Relaxed structures from a DFT study of the reaction SiH2Cl2(g) → SiHCl2* + H* (dissociative adsorption) at the two atoms of one dimer (bare Si and bare Si) on clean Si(001)-2×1, strained by −3.0% in its plane

They can include metastable forms and reference structures, such as a clean host or a free molecule. Learned potentials proposed many of the starting structures, and made any amorphous part.

A slab (Cl2H34Si113), relaxed in r2SCAN+rVV10 with the first 64 atoms held:
149
Lattice="14.9135 0 0 0 14.9135 0 0 0 27.5" pbc="T T F"
H 1.864 0.753 6
H 5.593 0.753 6
H 9.321 0.753 6
H 13.049 0.753 6
H 1.864 2.975 6
H 5.593 2.975 6
H 9.321 2.975 6
H 13.049 2.975 6
H 1.864 4.482 6
H 5.593 4.482 6
H 9.321 4.482 6
H 13.049 4.482 6
H 1.864 6.704 6
H 5.593 6.704 6
H 9.321 6.704 6
H 13.049 6.704 6
H 1.864 8.21 6
H 5.593 8.21 6
H 9.321 8.21 6
H 13.049 8.21 6
H 1.864 10.432 6
H 5.593 10.432 6
H 9.321 10.432 6
H 13.049 10.432 6
H 1.864 11.938 6
H 5.593 11.938 6
H 9.321 11.938 6
H 13.049 11.938 6
H 1.864 14.16 6
H 5.593 14.16 6
H 9.321 14.16 6
H 13.049 14.16 6
Si 1.864 1.864 6.993
Si 5.593 1.864 6.993
Si 9.321 1.864 6.993
Si 13.049 1.864 6.993
Si 1.864 5.593 6.993
Si 5.593 5.593 6.993
Si 9.321 5.593 6.993
Si 13.049 5.593 6.993
Si 1.864 9.321 6.993
Si 5.593 9.321 6.993
Si 9.321 9.321 6.993
Si 13.049 9.321 6.993
Si 1.864 13.049 6.993
Si 5.593 13.049 6.993
Si 9.321 13.049 6.993
Si 13.049 13.049 6.993
Si 0 1.864 8.38
Si 3.728 1.864 8.38
Si 7.457 1.864 8.38
Si 11.185 1.864 8.38
Si 0 5.593 8.38
Si 3.728 5.593 8.38
Si 7.457 5.593 8.38
Si 11.185 5.593 8.38
Si 0 9.321 8.38
Si 3.728 9.321 8.38
Si 7.457 9.321 8.38
Si 11.185 9.321 8.38
Si 0 13.049 8.38
Si 3.728 13.049 8.38
Si 7.457 13.049 8.38
Si 11.185 13.049 8.38
Si 3.746 0 9.765
Si 7.394 0 9.769
Si 11.204 0 9.766
Si 14.852 0.001 9.769
Si 3.787 3.728 9.77
Si 7.438 3.729 9.766
Si 11.248 3.729 9.771
Si 14.894 3.727 9.764
Si 3.746 7.457 9.765
Si 7.394 7.457 9.769
Si 11.205 7.456 9.765
Si 14.851 7.457 9.768
Si 3.788 11.185 9.771
Si 7.439 11.185 9.766
Si 11.25 11.185 9.77
Si 14.897 11.185 9.766
Si 1.842 0.001 11.064
Si 1.882 3.726 11.065
Si 9.343 3.729 11.066
Si 1.84 7.457 11.06
Si 9.299 7.453 11.061
Si 1.886 11.181 11.07
Si 9.345 11.186 11.064
Si 9.297 14.911 11.064
Si 5.562 0.002 11.244
Si 13.019 0 11.245
Si 5.621 3.729 11.244
Si 13.081 3.729 11.248
Si 5.562 7.458 11.244
Si 13.02 7.455 11.246
Si 5.622 11.187 11.245
Si 13.083 11.183 11.247
Si 1.864 1.863 12.431
Si 9.321 1.863 12.426
Si 1.857 5.593 12.418
Si 9.32 5.594 12.432
Si 1.864 9.315 12.432
Si 9.327 9.318 12.422
Si 9.321 13.048 12.431
Si 1.862 13.05 12.425
Si 5.59 1.866 12.675
Si 13.053 1.864 12.677
Si 5.587 5.595 12.672
Si 13.059 5.593 12.679
Si 5.59 9.323 12.675
Si 13.061 9.317 12.678
Si 13.051 13.05 12.675
Si 5.592 13.052 12.674
Si 0.089 1.745 13.984
Si 7.543 1.745 13.975
Si 3.642 1.993 13.982
Si 11.097 1.98 13.976
Si 3.623 5.487 13.95
Si 11.104 5.471 13.978
Si 0.096 5.719 13.983
Si 7.535 5.707 13.977
Si 0.094 9.184 13.988
Si 7.547 9.205 13.965
Si 3.635 9.442 13.969
Si 11.104 9.439 13.973
Si 3.639 12.944 13.973
Si 11.101 12.931 13.98
Si 0.088 13.168 13.977
Si 7.541 13.171 13.981
Si 2.739 0.011 14.726
Si 10.195 -0.001 14.724
Si 0.993 3.731 14.718
Si 8.443 3.728 14.721
Si 10.213 7.455 14.723
Si 0.979 11.179 14.713
Si 8.446 11.187 14.716
Si 2.8 7.465 14.824
Si 7.991 0.003 15.517
Si 3.197 3.749 15.502
Si 10.646 3.726 15.513
Si 0.54 7.451 15.546
Si 8.001 7.459 15.497
Si 3.18 11.194 15.495
Si 10.648 11.182 15.511
Si 0.536 14.911 15.519
H 5.745 9.569 16.666
Cl 4.19 7.188 17.216
Si 5.374 8.783 17.853
H 6.498 8.179 18.581
Cl 4.285 9.922 19.135

A slab (Cl2H34Si113), relaxed in r2SCAN+rVV10 with the first 64 atoms held:
149
Lattice="14.9135 0 0 0 14.9135 0 0 0 27.5" pbc="T T F"
H 1.864 0.753 6
H 5.593 0.753 6
H 9.321 0.753 6
H 13.049 0.753 6
H 1.864 2.975 6
H 5.593 2.975 6
H 9.321 2.975 6
H 13.049 2.975 6
H 1.864 4.482 6
H 5.593 4.482 6
H 9.321 4.482 6
H 13.049 4.482 6
H 1.864 6.704 6
H 5.593 6.704 6
H 9.321 6.704 6
H 13.049 6.704 6
H 1.864 8.21 6
H 5.593 8.21 6
H 9.321 8.21 6
H 13.049 8.21 6
H 1.864 10.432 6
H 5.593 10.432 6
H 9.321 10.432 6
H 13.049 10.432 6
H 1.864 11.938 6
H 5.593 11.938 6
H 9.321 11.938 6
H 13.049 11.938 6
H 1.864 14.16 6
H 5.593 14.16 6
H 9.321 14.16 6
H 13.049 14.16 6
Si 1.864 1.864 6.993
Si 5.593 1.864 6.993
Si 9.321 1.864 6.993
Si 13.049 1.864 6.993
Si 1.864 5.593 6.993
Si 5.593 5.593 6.993
Si 9.321 5.593 6.993
Si 13.049 5.593 6.993
Si 1.864 9.321 6.993
Si 5.593 9.321 6.993
Si 9.321 9.321 6.993
Si 13.049 9.321 6.993
Si 1.864 13.049 6.993
Si 5.593 13.049 6.993
Si 9.321 13.049 6.993
Si 13.049 13.049 6.993
Si 0 1.864 8.38
Si 3.728 1.864 8.38
Si 7.457 1.864 8.38
Si 11.185 1.864 8.38
Si 0 5.593 8.38
Si 3.728 5.593 8.38
Si 7.457 5.593 8.38
Si 11.185 5.593 8.38
Si 0 9.321 8.38
Si 3.728 9.321 8.38
Si 7.457 9.321 8.38
Si 11.185 9.321 8.38
Si 0 13.049 8.38
Si 3.728 13.049 8.38
Si 7.457 13.049 8.38
Si 11.185 13.049 8.38
Si 3.746 0 9.765
Si 7.394 0 9.769
Si 11.203 0 9.765
Si 14.85 0 9.77
Si 3.793 3.728 9.77
Si 7.438 3.728 9.765
Si 11.246 3.729 9.771
Si 14.895 3.728 9.765
Si 3.746 7.457 9.766
Si 7.393 7.457 9.768
Si 11.204 7.457 9.764
Si 14.852 7.457 9.769
Si 3.792 11.185 9.77
Si 7.438 11.186 9.765
Si 11.246 11.185 9.771
Si 14.895 11.185 9.765
Si 1.84 0 11.063
Si 9.297 -0.001 11.063
Si 1.888 3.728 11.062
Si 9.341 3.729 11.066
Si 1.841 7.457 11.065
Si 9.298 7.455 11.058
Si 1.888 11.185 11.062
Si 9.341 11.186 11.066
Si 5.561 0.001 11.245
Si 13.018 -0.001 11.246
Si 5.625 3.73 11.247
Si 13.08 3.727 11.245
Si 5.562 7.457 11.245
Si 13.02 7.456 11.245
Si 5.625 11.185 11.247
Si 13.08 11.185 11.245
Si 1.864 1.865 12.427
Si 9.319 1.862 12.426
Si 1.867 5.591 12.427
Si 9.319 5.594 12.424
Si 1.866 9.323 12.428
Si 9.318 9.319 12.42
Si 1.864 13.049 12.425
Si 9.319 13.05 12.43
Si 5.592 1.864 12.676
Si 13.049 1.864 12.677
Si 5.601 5.595 12.677
Si 13.051 5.592 12.675
Si 5.6 9.319 12.678
Si 13.051 9.32 12.675
Si 13.048 13.048 12.677
Si 5.592 13.051 12.675
Si 0.087 1.742 13.978
Si 7.543 1.745 13.977
Si 3.641 1.985 13.978
Si 11.096 1.981 13.977
Si 3.647 5.473 13.974
Si 11.09 5.475 13.96
Si 0.088 5.705 13.976
Si 7.551 5.724 13.983
Si 0.087 9.201 13.979
Si 7.552 9.192 13.979
Si 3.647 9.446 13.976
Si 11.088 9.438 13.955
Si 3.64 12.934 13.976
Si 11.098 12.932 13.98
Si 0.088 13.164 13.976
Si 7.541 13.172 13.98
Si 2.736 0.003 14.72
Si 10.192 0 14.723
Si 0.991 3.724 14.722
Si 8.443 3.732 14.71
Si 2.75 7.459 14.713
Si 0.991 11.182 14.722
Si 8.442 11.184 14.709
Si 10.254 7.457 14.806
Si 7.989 0.002 15.518
Si 3.195 3.731 15.515
Si 10.643 3.733 15.5
Si 0.549 7.452 15.503
Si 7.997 7.459 15.54
Si 3.195 11.188 15.515
Si 10.641 11.177 15.499
Si 0.534 14.91 15.514
H 11.284 7.475 16.459
Si 11.797 7.481 17.89
Cl 12.892 5.794 18.125
Cl 12.927 9.148 18.101
H 10.659 7.5 18.82

A slab (Cl2H34Si113), relaxed in r2SCAN+rVV10 with the first 64 atoms held:
149
Lattice="14.9135 0 0 0 14.9135 0 0 0 27.5" pbc="T T F"
H 1.864 0.753 6
H 5.593 0.753 6
H 9.321 0.753 6
H 13.049 0.753 6
H 1.864 2.975 6
H 5.593 2.975 6
H 9.321 2.975 6
H 13.049 2.975 6
H 1.864 4.482 6
H 5.593 4.482 6
H 9.321 4.482 6
H 13.049 4.482 6
H 1.864 6.704 6
H 5.593 6.704 6
H 9.321 6.704 6
H 13.049 6.704 6
H 1.864 8.21 6
H 5.593 8.21 6
H 9.321 8.21 6
H 13.049 8.21 6
H 1.864 10.432 6
H 5.593 10.432 6
H 9.321 10.432 6
H 13.049 10.432 6
H 1.864 11.938 6
H 5.593 11.938 6
H 9.321 11.938 6
H 13.049 11.938 6
H 1.864 14.16 6
H 5.593 14.16 6
H 9.321 14.16 6
H 13.049 14.16 6
Si 1.864 1.864 6.993
Si 5.593 1.864 6.993
Si 9.321 1.864 6.993
Si 13.049 1.864 6.993
Si 1.864 5.593 6.993
Si 5.593 5.593 6.993
Si 9.321 5.593 6.993
Si 13.049 5.593 6.993
Si 1.864 9.321 6.993
Si 5.593 9.321 6.993
Si 9.321 9.321 6.993
Si 13.049 9.321 6.993
Si 1.864 13.049 6.993
Si 5.593 13.049 6.993
Si 9.321 13.049 6.993
Si 13.049 13.049 6.993
Si 0 1.864 8.38
Si 3.728 1.864 8.38
Si 7.457 1.864 8.38
Si 11.185 1.864 8.38
Si 0 5.593 8.38
Si 3.728 5.593 8.38
Si 7.457 5.593 8.38
Si 11.185 5.593 8.38
Si 0 9.321 8.38
Si 3.728 9.321 8.38
Si 7.457 9.321 8.38
Si 11.185 9.321 8.38
Si 0 13.049 8.38
Si 3.728 13.049 8.38
Si 7.457 13.049 8.38
Si 11.185 13.049 8.38
Si 3.749 0 9.766
Si 7.397 0 9.771
Si 11.204 0 9.766
Si 14.853 0 9.769
Si 3.79 3.728 9.77
Si 7.438 3.728 9.766
Si 11.245 3.728 9.771
Si 14.895 3.728 9.766
Si 3.746 7.457 9.766
Si 7.393 7.457 9.767
Si 11.204 7.457 9.765
Si 14.852 7.457 9.769
Si 3.79 11.185 9.77
Si 7.437 11.186 9.764
Si 11.243 11.185 9.772
Si 14.895 11.185 9.765
Si 1.843 0 11.064
Si 9.3 0 11.067
Si 1.887 3.729 11.065
Si 9.341 3.73 11.068
Si 1.841 7.457 11.065
Si 9.297 7.458 11.058
Si 1.886 11.184 11.065
Si 9.338 11.185 11.066
Si 5.564 0 11.247
Si 13.02 0 11.245
Si 5.623 3.727 11.246
Si 13.079 3.729 11.246
Si 5.562 7.456 11.245
Si 13.02 7.457 11.245
Si 5.623 11.184 11.247
Si 13.079 11.184 11.245
Si 1.865 1.864 12.427
Si 9.324 1.865 12.43
Si 1.864 5.593 12.429
Si 9.323 5.597 12.422
Si 1.864 9.321 12.429
Si 9.317 9.32 12.42
Si 1.866 13.049 12.427
Si 9.322 13.049 12.43
Si 5.596 1.864 12.679
Si 13.05 1.864 12.676
Si 5.596 5.591 12.674
Si 13.048 5.593 12.676
Si 5.597 9.319 12.677
Si 13.048 9.321 12.676
Si 5.596 13.048 12.677
Si 13.052 13.05 12.674
Si 0.088 1.743 13.978
Si 7.549 1.744 13.982
Si 3.641 1.984 13.978
Si 11.101 1.986 13.983
Si 3.644 5.475 13.978
Si 11.084 5.485 13.959
Si 0.086 5.708 13.978
Si 7.55 5.707 13.972
Si 0.085 9.201 13.979
Si 7.548 9.195 13.979
Si 3.643 9.439 13.978
Si 11.079 9.434 13.951
Si 3.643 12.932 13.977
Si 11.102 12.935 13.977
Si 0.09 13.164 13.978
Si 7.547 13.163 13.982
Si 2.74 0.001 14.722
Si 10.2 0.002 14.726
Si 0.986 3.726 14.722
Si 8.456 3.727 14.719
Si 2.741 7.457 14.723
Si 0.989 11.182 14.725
Si 8.451 11.179 14.718
Si 10.286 7.461 14.868
Si 3.191 3.73 15.514
Si 10.659 3.742 15.506
Si 7.99 7.447 15.512
Si 0.536 7.454 15.515
Si 3.195 11.185 15.513
Si 10.66 11.179 15.498
Si 0.537 14.91 15.515
Si 7.996 14.911 15.517
Cl 11.466 7.475 17.125
H 9.275 9.256 17.807
Si 9.931 8.101 18.432
H 9.094 6.926 18.7
Cl 10.891 8.673 20.131
